Relaxed crystal structures

BaTi4O9 (Pmmn), relaxed in HSE06:
{"group": "Pmmn", "origin": 2, "cell": {"a": 3.773, "b": 14.548, "c": 6.31}, "sites": [["Ba", "2a", 0.25, 0.25, 0.2175], ["Ti", "4e", 0.25, 0.538, 0.6953], ["Ti", "4e", 0.25, 0.6283, 0.2471], ["O", "2b", 0.25, 0.75, 0.1627], ["O", "4e", 0.25, 0.0101, 0.3476], ["O", "4e", 0.25, 0.0987, 0.7598], ["O", "4e", 0.25, 0.5962, 0.9362], ["O", "4e", 0.25, 0.6504, 0.5417]]}

BaTiO3 (R3m), relaxed in HSE06:
{"group": "R3m", "cell": {"a": 5.665, "c": 6.986}, "sites": [["Ba", "3a", 0, 0, 0], ["Ti", "3a", 0, 0, 0.4858], ["O", "9b", 0.1629, 0.3258, 0.3513]]}

BaSr2Ti2O7 (I4/mmm), relaxed in HSE06:
{"group": "I4/mmm", "cell": {"a": 3.934, "c": 20.45}, "sites": [["Ba", "2b", 0, 0, 0.5], ["Sr", "4e", 0, 0, 0.3153], ["Ti", "4e", 0, 0, 0.1003], ["O", "2a", 0, 0, 0], ["O", "8g", 0, 0.5, 0.0999], ["O", "4e", 0, 0, 0.1939]]}

BaSr3Ti2O8 (P4mm), relaxed in HSE06:
{"group": "P4mm", "cell": {"a": 3.911, "c": 12.758}, "sites": [["Ti", "1a", 0, 0, 0], ["O", "2c", 0.5, 0, 0.9988], ["Ba", "1b", 0.5, 0.5, 0.1535], ["O", "1a", 0, 0, 0.1578], ["Sr", "1a", 0, 0, 0.3681], ["O", "1b", 0.5, 0.5, 0.3585], ["Ti", "1b", 0.5, 0.5, 0.5119], ["O", "2c", 0.5, 0, 0.5108], ["Sr", "1a", 0, 0, 0.6536], ["O", "1b", 0.5, 0.5, 0.6653], ["Sr", "1b", 0.5, 0.5, 0.86], ["O", "1a", 0, 0, 0.8465]]}

BaSr3Ti2O8 (Amm2), relaxed in HSE06:
{"group": "Amm2", "cell": {"a": 5.531, "b": 5.531, "c": 12.75}, "sites": [["Ba", "2b", 0.5, 0, 0.149], ["Sr", "2a", 0, 0, 0.6435], ["Sr", "2b", 0.5, 0, 0.8565], ["Sr", "2a", 0, 0, 0.3562], ["Ti", "2a", 0, 0, -0.0017], ["Ti", "2b", 0.5, 0, 0.4996], ["O", "8f", 0.2475, 0.2515, -0.0023], ["O", "2a", 0, 0, 0.1539], ["O", "2a", 0, 0, 0.842], ["O", "2b", 0.5, 0, 0.6557], ["O", "2b", 0.5, 0, 0.3488]]}
